Relaxed structures: GaAs0.125Sb0.875/In0.125Al0.3125Ga0.5625As0.125Sb0.875 on AlAs0.25Sb0.75(001)

Each layer is strained to the substrate's lattice, and an alloy is one quasirandom cell.

Bulk In0.125Al0.3125Ga0.5625As0.125Sb0.875, strained in its (001) plane (5 Al, 2 As, 9 Ga, 2 In and 14 Sb atoms), relaxed in r2SCAN+rVV10:
32
Lattice="8.5419 0 0 0 8.5419 0 0 0 12.3865" pbc="T T T"
Ga 4.309 8.526 0.743
Al 8.501 -0.001 0.759
Ga 4.285 4.279 0.758
Ga 8.511 4.268 0.778
Sb 2.151 4.325 2.246
Sb 6.37 4.25 2.331
Sb 2.154 8.475 2.277
Sb 6.381 0.023 2.368
Ga 6.383 6.387 3.844
Ga 6.299 2.158 3.943
Ga 2.163 6.367 3.861
In 2.256 2.162 3.968
Sb 8.44 2.237 5.447
Sb 8.529 6.299 5.352
Sb 4.291 6.391 5.432
As 4.391 2.17 5.531
Al 4.312 0.096 6.894
Ga 4.379 4.213 6.983
In 8.534 8.512 6.99
Ga 8.427 4.291 7.057
Sb 2.148 4.254 8.468
As 6.386 4.276 8.499
Sb 2.257 0.015 8.56
Sb 6.311 8.536 8.603
Al 6.392 2.266 9.991
Ga 6.37 6.286 9.986
Al 2.144 2.16 10.086
Al 2.157 6.38 10.057
Sb 4.294 2.16 11.616
Sb 8.512 2.159 11.592
Sb 4.301 6.373 11.596
Sb 8.497 6.379 11.567

A superlattice of the two layers (6 Al, 7 As, 39 Ga, 3 In and 41 Sb atoms), relaxed in r2SCAN:
96
Lattice="8.5419 0 0 0 8.5419 0 0 0 36.7704" pbc="T T T"
Ga 4.284 4.192 0.653
Ga 4.207 0.067 0.761
Ga 8.537 4.263 0.788
Ga 0.1 0.015 0.889
Sb 2.184 4.238 2.244
As 2.193 0.044 2.264
Sb 6.381 0.012 2.29
Sb 6.365 4.252 2.274
Ga 2.177 6.501 3.653
Ga 2.231 2.053 3.775
Ga 6.378 6.402 3.775
Ga 6.304 2.13 3.852
Sb 0.031 6.418 5.223
Sb 0.012 2.12 5.26
As 4.253 2.117 5.27
Sb 4.247 6.417 5.282
Ga 4.267 0.096 6.731
Ga 4.254 4.166 6.716
Ga 0.016 4.274 6.773
Ga 0.003 8.534 6.792
Sb 2.148 0.014 8.305
Sb 6.394 0.013 8.299
Sb 2.148 4.253 8.303
Sb 6.394 4.256 8.304
Ga 2.132 2.135 9.85
Ga 2.151 6.402 9.829
Ga 6.411 2.118 9.872
Ga 6.39 6.423 9.853
Sb 0.019 2.123 11.399
Sb 4.253 2.118 11.398
Sb 0.016 6.42 11.399
Sb 4.253 6.424 11.401
Ga 0.002 4.256 12.924
Ga 4.267 4.272 12.899
Ga 0.103 0.019 12.987
Ga 4.172 0 12.981
As 2.145 0.016 14.442
Sb 6.4 0.02 14.426
Sb 6.389 4.245 14.449
Sb 2.149 4.263 14.449
Ga 2.218 2.042 15.934
Ga 6.421 6.417 15.919
Ga 2.124 6.511 15.869
Ga 6.304 2.115 16.023
Sb 0.013 2.11 17.445
As 4.241 2.092 17.421
Sb 4.269 6.439 17.399
Sb 0.002 6.431 17.467
Ga 4.257 4.179 18.795
Ga 4.268 0.08 18.912
Ga 0.001 4.253 18.969
Al 8.529 0.018 19.056
Sb 6.335 4.226 20.44
Sb 2.194 4.293 20.411
Sb 2.181 8.498 20.529
Sb 6.343 0.048 20.553
Ga 2.195 6.342 22.035
Ga 6.348 6.371 21.98
Ga 6.282 2.175 22.127
In 2.26 2.181 22.201
Sb 8.519 6.287 23.488
Sb 8.424 2.244 23.639
Sb 4.299 6.382 23.631
As 4.398 2.175 23.745
Al 4.315 0.092 25.095
Ga 4.381 4.216 25.188
Ga 8.423 4.304 25.237
In 8.53 8.496 25.162
Sb 2.143 4.263 26.66
As 6.39 4.279 26.691
Sb 2.252 0.016 26.759
Sb 6.315 8.531 26.801
Al 6.39 2.273 28.182
Ga 6.37 6.276 28.183
Al 2.146 2.172 28.288
Al 2.161 6.377 28.263
Sb 4.302 2.189 29.83
Sb 8.505 2.176 29.783
Sb 4.31 6.354 29.807
Sb 8.492 6.372 29.762
Al 8.486 0.005 31.308
Ga 4.325 8.526 31.304
Ga 4.3 4.289 31.418
Ga 8.498 4.273 31.38
Sb 2.147 8.475 32.784
Sb 6.39 0.022 32.942
Sb 2.124 4.339 32.866
Sb 6.401 4.259 33.015
Ga 2.119 6.428 34.427
In 2.236 2.113 34.507
Ga 6.42 6.443 34.503
Ga 6.314 2.104 34.582
Sb 4.243 6.429 35.984
As 4.339 2.103 36.082
Sb 8.487 2.105 36.083
Sb 0.03 6.441 36.052
